Relaxed structures from a DFT study of a regular Si-O bond near the interface of amorphous La2O3 on amorphous SiO2

They can include metastable forms and reference structures, such as a clean host or a free molecule. Learned potentials proposed many of the starting structures, and made any amorphous part.

A reaction's end (H2La36O124Si35), relaxed in r2SCAN:
197
Lattice="11 0 0 0 11 0 0 0 26.0342" pbc="T T T"
Si 1.344 3.889 0.078
La 4.886 10.437 0.061
O 5.713 8.082 0.265
O 0.919 8.193 0.338
La 1.321 0.854 0.471
O 7.389 10.837 0.565
O 9.952 0.438 0.796
La 8.692 2.98 0.757
O 2.715 3.348 0.835
O 0.097 3.294 0.922
La 10.305 6.437 0.893
O 3 10.429 1.087
La 2.789 7.026 1.381
O 6.091 3.264 1.53
O 8.761 4.981 2.167
O 5.373 10.548 2.431
La 7.241 8.975 2.453
O 0.881 6.088 2.586
O 9.514 8.302 2.574
O 8.592 2.035 2.834
La 6.455 5.307 2.794
O 1.283 0.912 2.922
O 4.095 5.728 2.918
La 10.041 0.031 3.277
La 2.721 3.814 3.319
La 6.345 1.523 3.424
O 2.696 8.283 3.392
La 3.129 10.608 3.479
O 6.397 7.484 4.02
O 4.054 2.182 4.078
La 9.649 3.903 4.183
La 0.2 7.572 4.215
O 7.9 10.276 4.343
O 6.963 4.023 4.549
O 1 3.637 4.867
O 0.313 9.845 4.926
O 10.102 1.649 5.022
La 4.016 7.145 4.955
O 3.59 4.912 5.592
O 10.016 5.777 5.615
O 6.284 1.39 5.77
La 1.222 1.48 5.785
O 3.011 10.665 5.962
O 1.819 7.344 6.096
La 7.425 8.535 6.061
La 5.334 3.469 6.194
La 8.45 1.006 6.459
La 1.45 5.1 6.757
O 5.269 8.176 6.843
La 1.319 9.419 7.072
O 8.736 3.093 7.577
O 7.392 10.293 7.639
O 10.603 0.2 7.723
O 1.519 2.764 7.717
La 4.87 10.566 7.66
La 8.819 5.6 7.76
O 8.904 7.925 7.772
O 6.281 4.952 8.047
O 5.026 2.02 8.302
O 10.926 5.213 8.597
O 2.8 10.004 8.657
O 2.919 5.383 8.841
La 4.853 6.783 9.024
La 10.576 2.775 9.172
La 9.323 9.817 9.15
La 7.024 2.966 9.275
La 3.172 2.927 9.393
O 5.18 9.125 9.776
O 8.867 1.355 10.043
O 8.581 4.536 10.135
La 1.187 6.063 10.433
O 0.168 8.57 10.486
O 1.151 3.659 10.735
O 2.648 1.222 10.95
La 2.874 9.816 10.874
O 6.153 6.568 11.093
O 3.214 7.27 11.107
O 8.528 9.82 11.4
O 4.173 3.82 11.536
O 6.532 2.422 11.586
La 6.394 8.853 11.652
La 8.056 5.353 12.129
La 8.517 1.131 12.24
Si 5.391 3.19 12.428
O 4.879 10.555 12.41
La 1.997 2.593 12.595
O 10.659 6.247 12.632
La 10.323 8.754 12.63
La 4.263 6.111 12.775
O 0.019 1.429 12.996
O 1.602 9.682 13.071
O 8.859 3.355 13.242
O 6.011 4.458 13.21
O 1.955 5.072 13.191
O 8.215 7.639 13.328
O 4.621 2.093 13.403
Si 4.775 0.483 13.7
Si 0.574 5.626 13.821
O 5.716 7.712 13.86
O 9.526 10.666 14.031
Si 10.625 0.765 14.436
O 3.39 0.179 14.495
Si 2.095 10.187 14.508
O 6.153 0.338 14.591
Si 7.169 7.754 14.569
Si 9.477 3.474 14.718
O 10.767 4.488 14.674
O 0.945 6.846 14.895
O 0.916 0.096 15.201
O 9.987 2.031 15.292
O 3.511 6.327 15.443
O 2.545 8.879 15.379
O 7.369 9.141 15.411
O 7.501 6.545 15.616
O 8.297 4.052 15.695
Si 2.22 7.349 15.749
Si 6.741 10.54 15.89
O 5.661 4.784 16.182
H 5.199 8.011 16.167
Si 7.27 5.127 16.337
Si 4.216 5.357 16.605
O 7.864 0.409 16.673
H 5.619 7.75 16.714
O 3.115 4.2 16.89
O 5.488 10.353 16.907
O 2.057 7.311 17.362
O 0.966 2.857 17.743
O 7.623 5.179 17.936
O 4.372 6.248 17.95
Si 8.286 1.157 18.036
O 9.892 1.324 18.165
O 7.573 2.605 18.167
Si 2.381 3.509 18.162
Si 3.302 7.388 18.416
Si 5.184 9.878 18.417
O 3.947 8.852 18.451
O 3.4 2.361 18.657
Si 10.754 2.551 18.778
O 9.767 3.838 18.913
Si 8.145 3.957 18.867
O 6.523 9.153 19.028
O 4.791 0.182 19.294
O 1.972 4.568 19.333
O 7.81 0.362 19.352
Si 3.742 1.284 19.809
O 2.813 6.975 19.874
Si 7.583 9.918 20
O 0.371 2.198 20.245
O 9.035 9.226 20.23
O 2.398 0.521 20.285
O 7.61 4.081 20.389
Si 2.479 5.536 20.527
O 4.38 2.145 21.031
Si 1.083 1.013 21.106
O 3.807 4.808 21.086
O 0.315 8.22 21.213
O 0.009 10.821 21.193
Si 10.235 9.417 21.329
O 6.799 10.103 21.394
O 1.45 5.922 21.732
Si 4.374 3.527 21.871
Si 7.437 3.823 21.969
Si 1.313 7.476 22.257
O 2.842 8.075 22.259
O 7.998 2.366 22.449
O 5.861 3.87 22.356
O 1.627 1.541 22.537
O 8.136 5.005 22.802
O 9.513 9.396 22.762
Si 6.277 10.086 22.89
O 4.724 9.687 23.101
O 3.488 3.333 23.216
Si 3.853 8.357 23.467
O 6.359 0.558 23.554
Si 7.547 1.651 23.849
Si 2.445 2.182 23.787
O 4.902 7.187 23.821
O 0.797 7.758 23.762
O 7.14 9.035 23.762
O 8.955 7.123 24.039
Si 8.722 8.699 23.958
Si 8.292 5.654 24.275
O 8.785 0.841 24.536
O 1.34 2.966 24.7
O 0.951 10.334 24.737
O 3.362 1.317 24.799
O 3.023 8.65 24.843
O 6.985 2.713 24.893
O 6.844 5.911 25.001
Si 1.316 8.817 24.952
O 9.214 4.872 25.294
Si 5.515 6.813 25.307
O 9.164 9.307 25.386
La 4.862 3.493 25.703
O 1.355 5.465 25.919
Si 8.821 10.84 25.864
O 4.519 5.77 26.024

A reaction's end (H2La36O124Si35), relaxed in r2SCAN:
197
Lattice="11 0 0 0 11 0 0 0 26.0342" pbc="T T T"
La 4.899 10.434 0.047
Si 1.365 3.859 0.076
O 0.957 8.151 0.241
O 5.71 8.082 0.256
La 1.325 0.81 0.434
O 7.408 10.788 0.567
O 9.97 0.394 0.821
La 8.706 2.958 0.782
O 2.734 3.325 0.845
O 0.118 3.227 0.893
La 10.319 6.441 0.888
O 3.003 10.383 1.065
La 2.799 7.043 1.37
O 6.1 3.272 1.548
O 8.781 4.967 2.193
O 5.369 10.579 2.426
La 7.234 8.989 2.476
O 0.894 6.114 2.58
O 9.514 8.309 2.565
La 6.459 5.32 2.795
O 1.279 0.891 2.895
O 8.582 2.025 2.862
O 4.094 5.731 2.917
La 10.043 0.036 3.294
La 2.697 3.836 3.319
La 6.327 1.539 3.45
O 2.69 8.293 3.393
La 3.114 10.615 3.475
O 6.378 7.491 4.038
O 4.037 2.216 4.102
La 9.609 3.903 4.218
La 0.183 7.576 4.218
O 7.883 10.275 4.364
O 6.945 4.038 4.558
O 0.973 3.657 4.876
O 0.301 9.837 4.928
O 10.103 1.651 5.048
La 3.987 7.146 4.955
O 3.537 4.925 5.599
O 9.979 5.8 5.628
O 6.262 1.408 5.802
La 1.215 1.52 5.816
O 2.974 10.712 5.963
O 1.787 7.359 6.114
La 7.384 8.553 6.088
La 5.286 3.485 6.192
La 8.443 1.008 6.487
La 1.393 5.122 6.777
O 5.212 8.2 6.845
La 1.285 9.446 7.08
O 8.682 3.1 7.592
O 7.339 10.313 7.642
O 10.517 0.106 7.745
La 4.833 10.613 7.664
O 1.391 2.786 7.769
La 8.745 5.603 7.752
O 8.799 7.92 7.852
O 6.232 4.979 8.047
O 4.913 2.058 8.298
O 10.853 5.273 8.611
O 2.772 10.056 8.672
O 2.872 5.402 8.845
La 4.793 6.855 8.985
La 9.228 9.827 9.207
La 10.464 2.855 9.286
La 6.929 2.968 9.266
La 3.064 2.95 9.423
O 5.208 9.169 9.772
O 8.719 1.354 10.05
O 8.53 4.485 10.137
La 1.121 6.165 10.411
O 0.15 8.695 10.569
O 1.073 3.777 10.757
La 2.732 9.88 10.9
O 2.467 1.29 11.011
O 3.158 7.377 11.013
O 6.074 6.595 11.092
O 8.425 9.827 11.509
O 6.353 2.373 11.568
O 4.018 3.786 11.609
La 6.28 8.879 11.691
La 7.962 5.39 12.111
La 8.343 1.159 12.248
O 4.771 10.573 12.424
Si 5.263 3.152 12.468
O 10.556 6.318 12.536
La 1.848 2.713 12.632
La 4.187 6.099 12.653
La 10.259 8.809 12.719
O 10.698 1.681 12.772
O 1.918 5.302 13.093
O 1.56 9.822 13.138
O 5.923 4.437 13.176
O 8.657 3.47 13.294
O 4.509 2.055 13.48
O 8.147 7.542 13.457
Si 0.512 5.767 13.726
Si 4.733 0.444 13.759
O 5.623 7.689 14.014
O 9.668 10.739 14.077
Si 10.579 1.032 14.27
O 6.19 0.331 14.54
O 10.85 4.477 14.467
H 3.067 7.832 14.65
Si 1.961 10.468 14.551
Si 9.465 3.618 14.666
Si 7.102 7.738 14.679
O 3.512 10.94 14.701
O 1.118 0.849 14.799
O 0.713 7.007 14.82
H 4.792 6.618 15.063
O 9.894 2.161 15.236
O 4.198 5.833 15.215
O 7.401 9.165 15.414
Si 1.915 7.837 15.56
O 1.544 9.409 15.726
O 8.56 4.357 15.774
O 7.238 6.62 15.864
Si 6.783 10.573 15.87
O 5.98 4.399 16.539
Si 7.42 5.173 16.548
O 7.891 0.483 16.62
Si 4.523 5.079 16.618
O 3.293 4.065 16.882
O 5.555 10.342 16.896
O 2.268 7.265 17.037
O 1.069 2.768 17.663
O 4.569 6.219 17.773
Si 8.366 1.182 17.995
O 9.98 1.284 18.116
Si 2.495 3.375 18.111
O 7.894 5.271 18.105
O 7.735 2.664 18.167
Si 3.43 7.304 18.175
O 4.061 8.769 18.311
Si 5.274 9.815 18.391
O 3.457 2.185 18.615
Si 10.885 2.476 18.736
Si 8.345 3.961 18.942
O 9.956 3.788 18.961
O 6.62 9.115 19.009
O 4.869 0.07 19.33
O 7.863 0.362 19.286
O 2.086 4.427 19.282
O 2.859 6.874 19.611
Si 3.819 1.18 19.822
Si 7.667 9.922 19.96
O 0.523 2.098 20.182
O 9.122 9.24 20.185
O 2.506 0.398 20.351
O 7.782 4.032 20.448
Si 2.577 5.491 20.396
O 4.436 2.122 20.995
O 3.907 4.805 21.018
Si 1.179 0.944 21.115
O 0.399 8.201 21.126
O 0.072 10.791 21.237
Si 10.307 9.38 21.302
O 6.915 10.129 21.37
O 1.542 5.904 21.587
Si 4.434 3.514 21.824
Si 7.509 3.79 22.008
Si 1.406 7.441 22.149
O 2.946 8.014 22.152
O 5.92 3.837 22.322
O 1.689 1.524 22.535
O 8.056 2.337 22.501
O 9.582 9.29 22.731
Si 6.351 10.059 22.849
O 8.166 4.984 22.853
O 4.797 9.648 23.001
O 3.538 3.332 23.168
Si 3.922 8.33 23.387
O 6.407 0.511 23.562
O 0.891 7.719 23.657
O 7.199 8.991 23.718
Si 2.507 2.186 23.768
O 4.958 7.166 23.797
Si 7.574 1.616 23.882
Si 8.774 8.658 23.949
O 9.006 7.086 24.107
Si 8.313 5.629 24.323
O 8.82 0.825 24.57
O 1.4 2.966 24.681
O 3.073 8.66 24.744
O 0.977 10.303 24.677
O 3.42 1.324 24.79
O 6.986 2.668 24.924
Si 1.365 8.786 24.86
O 6.863 5.897 25.044
O 9.225 4.837 25.341
Si 5.526 6.808 25.303
O 9.206 9.29 25.368
La 4.873 3.491 25.719
O 1.358 5.436 25.942
Si 8.845 10.803 25.878
O 4.511 5.774 26.008

A reaction's end (H2La36O124Si35), relaxed in HSE06:
197
Lattice="11 0 0 0 11 0 0 0 26.0342" pbc="T T T"
Si 1.341 3.877 0.08
La 4.884 10.424 0.104
O 5.677 8.093 0.271
O 0.955 8.165 0.331
La 1.316 0.863 0.474
O 7.39 10.809 0.597
O 9.954 0.41 0.834
La 8.691 2.997 0.776
O 0.087 3.251 0.883
O 2.701 3.343 0.861
La 10.309 6.444 0.908
O 2.997 10.469 1.108
La 2.791 6.987 1.392
O 6.1 3.28 1.552
O 8.782 4.95 2.197
O 9.486 8.216 2.545
La 7.248 8.979 2.491
O 5.365 10.562 2.458
O 0.895 6.109 2.59
La 6.473 5.312 2.813
O 1.288 0.928 2.936
O 8.591 2.042 2.851
O 4.103 5.695 2.928
La 10.057 0.058 3.297
La 2.727 3.808 3.345
La 6.342 1.527 3.417
O 2.757 8.272 3.377
La 3.097 10.582 3.479
O 6.376 7.484 4.03
O 4.103 2.239 4.108
La 9.611 3.884 4.215
La 0.167 7.551 4.206
O 7.93 10.233 4.354
O 6.982 4.089 4.578
O 0.375 9.811 4.838
O 0.989 3.637 4.878
La 3.998 7.108 4.946
O 10.1 1.634 5.049
O 3.563 4.896 5.607
O 10.008 5.769 5.629
O 6.358 1.439 5.732
La 1.217 1.51 5.796
O 2.997 10.728 5.979
O 1.788 7.324 6.062
La 7.346 8.543 6.081
La 5.334 3.464 6.169
La 8.46 0.981 6.496
La 1.421 5.109 6.756
O 5.199 8.18 6.851
La 1.338 9.419 7.014
O 8.716 3.08 7.583
O 7.329 10.294 7.637
O 1.444 2.761 7.744
La 8.787 5.582 7.739
La 4.829 10.556 7.695
O 10.559 10.989 7.655
O 8.749 7.872 7.792
O 6.265 4.939 8.061
O 4.989 2.028 8.273
O 10.9 5.245 8.601
O 2.782 9.94 8.665
O 2.903 5.407 8.833
La 4.833 6.785 9.033
La 9.285 9.739 9.135
La 10.534 2.878 9.231
La 6.997 2.957 9.249
La 3.143 2.952 9.367
O 5.158 9.144 9.803
O 8.88 1.361 10.014
O 8.576 4.499 10.133
La 1.177 6.105 10.425
O 0.049 8.476 10.469
O 1.156 3.694 10.734
O 2.659 1.236 10.912
La 2.92 9.842 10.873
O 6.142 6.571 11.087
O 3.208 7.269 11.111
O 8.492 9.818 11.39
O 4.17 3.808 11.511
O 6.519 2.4 11.554
La 6.39 8.842 11.663
La 8.035 5.343 12.109
La 8.528 1.139 12.19
Si 5.385 3.172 12.396
O 4.892 10.543 12.424
La 2.007 2.603 12.563
O 10.685 6.253 12.633
La 10.29 8.74 12.61
La 4.262 6.096 12.759
O 0.033 1.465 12.978
O 1.576 9.68 13.03
O 8.841 3.36 13.224
O 6.008 4.444 13.165
O 1.968 5.06 13.208
O 8.212 7.614 13.331
O 4.614 2.086 13.381
Si 4.761 0.482 13.703
Si 0.585 5.618 13.823
O 5.722 7.683 13.847
O 9.525 10.69 13.96
Si 10.619 0.779 14.397
O 3.355 0.179 14.456
Si 2.067 10.178 14.469
O 6.111 0.349 14.626
Si 7.166 7.746 14.57
Si 9.467 3.477 14.695
O 10.761 4.479 14.651
O 0.946 6.819 14.916
O 0.889 0.081 15.166
O 9.97 2.03 15.261
O 2.526 8.871 15.333
O 3.515 6.327 15.443
O 7.356 9.155 15.377
O 7.499 6.566 15.646
O 8.299 4.073 15.676
Si 2.223 7.347 15.744
Si 6.737 10.543 15.896
H 5.174 8.023 16.123
O 5.673 4.798 16.188
Si 7.282 5.136 16.346
Si 4.227 5.369 16.608
O 7.87 0.413 16.66
H 5.596 7.779 16.678
O 3.136 4.21 16.906
O 5.514 10.339 16.939
O 2.076 7.34 17.357
O 0.99 2.856 17.749
O 7.644 5.167 17.942
O 4.387 6.271 17.941
Si 8.307 1.155 18.022
O 9.912 1.327 18.149
O 7.599 2.601 18.175
Si 2.403 3.507 18.168
Si 3.314 7.399 18.416
Si 5.202 9.876 18.448
O 3.96 8.859 18.476
O 3.42 2.354 18.646
Si 10.774 2.546 18.776
O 9.793 3.834 18.907
Si 8.174 3.951 18.875
O 6.53 9.146 19.068
O 4.809 0.186 19.31
O 7.839 0.345 19.326
O 1.995 4.554 19.347
Si 3.761 1.292 19.811
O 2.818 6.968 19.864
Si 7.607 9.922 20.008
O 0.379 2.188 20.244
O 9.056 9.229 20.237
O 2.418 0.535 20.291
O 7.663 4.073 20.402
Si 2.492 5.538 20.531
O 4.394 2.166 21.019
Si 1.102 1.017 21.112
O 3.815 4.821 21.104
O 0.329 8.223 21.215
O 0.038 10.82 21.2
Si 10.257 9.422 21.333
O 6.84 10.148 21.401
O 1.464 5.933 21.731
Si 4.395 3.537 21.87
Si 7.463 3.832 21.982
O 2.858 8.088 22.247
O 5.884 3.885 22.332
Si 1.334 7.486 22.253
O 1.649 1.548 22.541
O 8.009 2.382 22.494
O 8.148 5.016 22.819
O 9.536 9.41 22.764
Si 6.301 10.096 22.888
O 4.749 9.692 23.071
O 3.527 3.322 23.221
Si 3.867 8.379 23.453
O 6.381 0.553 23.579
O 7.159 9.03 23.741
Si 2.471 2.186 23.79
O 4.896 7.201 23.821
O 0.829 7.772 23.757
Si 7.543 1.665 23.886
O 8.983 7.137 24.033
Si 8.738 8.71 23.952
Si 8.297 5.683 24.284
O 8.779 0.877 24.599
O 1.37 2.98 24.692
O 3.371 1.327 24.817
O 3.042 8.693 24.824
O 0.951 10.332 24.774
O 6.957 2.717 24.924
O 6.855 5.968 24.999
Si 1.338 8.82 24.957
O 9.191 4.902 25.326
Si 5.506 6.829 25.304
O 9.164 9.322 25.378
La 4.849 3.49 25.749
O 1.345 5.45 25.948
Si 8.818 10.838 25.895
O 4.526 5.766 26.011

A reaction's end (H2La36O124Si35), relaxed in HSE06:
197
Lattice="11 0 0 0 11 0 0 0 26.0342" pbc="T T T"
Si 1.358 3.845 0.079
La 4.895 10.427 0.086
O 0.993 8.129 0.239
O 5.662 8.096 0.261
La 1.313 0.818 0.441
O 7.406 10.757 0.599
La 8.701 2.978 0.8
O 0.103 3.179 0.849
O 9.97 0.359 0.86
O 2.714 3.32 0.873
La 10.319 6.456 0.905
O 3 10.431 1.085
La 2.798 7.009 1.388
O 6.103 3.292 1.572
O 8.799 4.937 2.226
O 9.476 8.221 2.541
La 7.233 8.994 2.516
O 5.363 10.597 2.452
O 0.902 6.144 2.589
La 6.475 5.324 2.819
O 1.275 0.897 2.916
O 8.58 2.031 2.875
O 4.102 5.702 2.929
La 10.053 0.056 3.317
La 2.707 3.834 3.346
La 6.324 1.547 3.446
O 2.762 8.289 3.379
La 3.093 10.596 3.469
O 4.076 2.263 4.126
O 6.357 7.491 4.052
La 9.574 3.88 4.248
La 0.129 7.546 4.22
O 7.904 10.234 4.378
O 6.957 4.087 4.583
O 0.962 3.655 4.883
La 3.97 7.116 4.95
O 0.33 9.793 4.861
O 10.094 1.633 5.077
O 3.515 4.909 5.61
O 9.967 5.787 5.64
O 6.321 1.448 5.771
La 1.209 1.547 5.819
O 2.957 10.762 5.969
O 1.754 7.34 6.085
La 7.307 8.559 6.11
La 5.286 3.481 6.176
La 8.443 0.985 6.524
La 1.372 5.127 6.777
O 5.144 8.201 6.862
La 1.298 9.443 7.023
O 8.666 3.089 7.598
O 7.277 10.311 7.644
La 8.722 5.585 7.738
La 4.79 10.608 7.688
O 10.477 10.931 7.688
O 1.344 2.779 7.784
O 8.662 7.872 7.859
O 6.217 4.963 8.056
O 4.891 2.062 8.275
O 10.833 5.288 8.612
O 2.747 10.025 8.671
O 2.86 5.419 8.832
La 4.77 6.848 9
La 6.914 2.965 9.244
La 9.204 9.75 9.186
La 10.437 2.926 9.32
La 3.045 2.966 9.398
O 5.147 9.186 9.816
O 8.731 1.363 10.017
O 8.515 4.474 10.135
La 1.109 6.184 10.407
O 0.024 8.594 10.531
O 1.088 3.789 10.744
La 2.826 9.894 10.885
O 2.507 1.294 10.982
O 3.143 7.356 11.021
O 6.059 6.6 11.093
O 6.355 2.364 11.539
O 8.397 9.826 11.484
O 4.02 3.778 11.587
La 6.29 8.861 11.702
La 7.944 5.381 12.1
La 8.358 1.161 12.191
Si 5.264 3.139 12.438
O 4.815 10.565 12.433
O 10.585 6.319 12.54
La 1.863 2.705 12.596
La 4.18 6.077 12.649
O 10.699 1.721 12.719
La 10.243 8.792 12.679
O 5.921 4.428 13.137
O 1.927 5.271 13.116
O 1.567 9.804 13.082
O 8.652 3.484 13.281
O 8.15 7.537 13.439
O 4.518 2.047 13.458
Si 0.524 5.759 13.736
Si 4.743 0.443 13.761
O 5.641 7.658 14.011
O 9.678 10.758 13.987
Si 10.582 1.049 14.203
O 10.83 4.492 14.478
Si 1.951 10.46 14.493
O 6.171 0.34 14.576
O 1.122 0.852 14.716
Si 9.457 3.616 14.653
Si 7.118 7.728 14.673
H 3.081 7.844 14.667
O 3.498 10.933 14.664
O 0.733 6.994 14.827
H 4.807 6.613 15.047
O 9.9 2.153 15.191
O 4.21 5.836 15.208
O 7.402 9.168 15.388
Si 1.914 7.852 15.559
O 1.517 9.422 15.677
O 8.545 4.323 15.775
O 7.286 6.619 15.86
Si 6.784 10.566 15.881
O 7.892 0.479 16.625
O 5.985 4.431 16.56
Si 4.527 5.105 16.625
Si 7.439 5.173 16.556
O 3.302 4.093 16.903
O 5.573 10.303 16.914
O 2.264 7.32 17.048
O 1.088 2.771 17.67
O 4.566 6.262 17.758
Si 8.383 1.181 17.993
O 9.995 1.291 18.102
Si 2.509 3.382 18.121
O 7.922 5.263 18.11
O 7.753 2.66 18.186
Si 3.425 7.33 18.185
O 4.06 8.787 18.361
Si 5.286 9.815 18.418
O 3.474 2.19 18.604
Si 10.902 2.472 18.736
O 9.978 3.784 18.962
Si 8.37 3.957 18.954
O 6.624 9.114 19.046
O 4.893 0.091 19.328
O 7.893 0.35 19.276
O 2.097 4.415 19.305
O 2.852 6.866 19.606
Si 3.841 1.197 19.817
Si 7.686 9.927 19.971
O 0.53 2.086 20.182
O 9.137 9.241 20.195
O 2.532 0.418 20.353
Si 2.582 5.493 20.405
O 7.831 4.029 20.466
O 4.456 2.147 20.979
O 3.912 4.82 21.032
Si 1.202 0.946 21.118
O 0.402 8.196 21.133
O 0.108 10.783 21.235
Si 10.325 9.384 21.306
O 6.946 10.17 21.378
O 1.552 5.912 21.596
Si 4.453 3.527 21.821
Si 7.531 3.8 22.023
O 2.952 8.03 22.143
Si 1.419 7.449 22.153
O 5.941 3.856 22.3
O 1.71 1.526 22.539
O 8.059 2.352 22.547
O 9.601 9.315 22.735
Si 6.37 10.067 22.848
O 8.176 4.993 22.875
O 4.817 9.654 22.97
O 3.572 3.322 23.168
Si 3.928 8.355 23.373
O 6.426 0.503 23.588
O 0.916 7.734 23.659
O 7.213 8.984 23.696
Si 2.53 2.19 23.771
O 4.942 7.181 23.797
Si 7.565 1.63 23.92
Si 8.788 8.67 23.94
O 9.032 7.1 24.091
Si 8.313 5.662 24.334
O 8.809 0.863 24.636
O 1.429 2.983 24.672
O 3.086 8.709 24.725
O 0.971 10.303 24.716
O 3.429 1.338 24.807
Si 1.384 8.793 24.869
O 6.952 2.671 24.955
O 6.87 5.962 25.041
Si 5.51 6.826 25.299
O 9.195 4.875 25.379
O 9.2 9.304 25.359
La 4.854 3.489 25.765
Si 8.839 10.799 25.91
O 1.34 5.421 25.977
O 4.514 5.771 25.995
